Relaxed surfaces of HOZnS5Cd5Cl (Pm)

Miller indices refer to the conventional cell with roughly a = 4.1 Å, b = 4.1 Å, c = 36.0 Å, beta = 92.8°. A slab's termination, or an adsorbate's site, needn't be the most stable one. Unless it was free, the lattice is the bulk crystal's, which may come from another functional.

A (001) slab (10 Cd, 2 Cl, 2 H, 2 O, 10 S and 2 Zn atoms), relaxed in r2SCAN+rVV10 with the first 22 atoms held:
28
Lattice="4.0822 0 0 0 4.0997 0 0 0 48.3687" pbc="T T F"
Cd 2.194 0 11.507
S 2.184 2.05 12.964
Cd 0.134 2.05 14.428
S 0.221 0 15.897
Zn 2.335 0 17.12
H 0.992 2.05 17.384
O 1.938 2.05 17.557
O 2.757 0 19.128
H 3.702 0 19.299
Zn 2.36 2.05 19.564
S 0.392 2.05 20.787
Cd 0.481 0 22.255
S 2.513 0 23.72
Cd 2.504 2.05 25.175
S 0.463 2.05 26.641
Cd 0.464 0 28.096
S 2.505 0 29.562
Cd 2.505 2.05 31.017
S 0.464 2.05 32.483
Cd 0.463 0 33.939
S 2.504 0 35.405
Cd 2.503 2.05 36.861
Cl 2.193 2.05 7.099
Cd 0.152 2.05 8.54
S 0.152 0 10.012
S 0.462 2.05 38.357
Cd 0.462 0 39.829
Cl 2.503 0 41.27

A (001) slab (20 Cd, 4 Cl, 4 H, 4 O, 20 S and 4 Zn atoms), relaxed in r2SCAN+rVV10 with the first 30 atoms held:
56
Lattice="4.0822 0 0 0 4.0997 0 0 0 84.347" pbc="T T F"
S 2.513 0 23.72
Cd 2.504 2.05 25.175
S 0.463 2.05 26.641
Cd 0.464 0 28.096
S 2.505 0 29.562
Cd 2.505 2.05 31.017
S 0.464 2.05 32.483
Cd 0.463 0 33.939
S 2.504 0 35.405
Cd 2.503 2.05 36.861
S 0.462 2.05 38.329
Cd 0.461 0 39.777
Cl 2.502 0 41.179
Cl 0.46 2.05 43.168
Cd 2.501 2.05 44.57
S 2.501 0 46.018
Cd 0.46 0 47.486
S 0.45 2.05 48.942
Cd 2.482 2.05 50.406
S 2.569 0 51.875
Zn 0.602 0 53.098
H 3.341 2.05 53.362
O 0.205 2.05 53.535
O 1.023 0 55.106
H 1.969 0 55.278
Zn 0.626 2.05 55.542
S 2.741 2.05 56.765
Cd 2.83 0 58.234
S 0.78 0 59.698
Cd 0.77 2.05 61.153
Cl 2.162 2.05 6.981
Cd 0.121 2.05 8.423
S 0.122 0 9.891
Cd 2.164 0 11.383
S 2.151 2.05 12.865
Cd 0.101 2.05 14.354
S 0.186 0 15.845
Zn 2.3 0 17.064
H 0.955 2.05 17.367
O 1.91 2.05 17.515
O 2.753 0 19.07
H 3.708 0 19.219
Zn 2.363 2.05 19.521
S 0.395 2.05 20.74
Cd 0.481 0 22.23
S 2.812 2.05 62.647
Cd 2.811 0 64.128
S 0.77 0 65.62
Cd 0.768 2.05 67.102
S 2.809 2.05 68.593
Cd 2.807 0 70.075
S 0.766 0 71.568
Cd 0.765 2.05 73.05
S 2.806 2.05 74.542
Cd 2.805 0 76.011
Cl 0.764 0 77.453
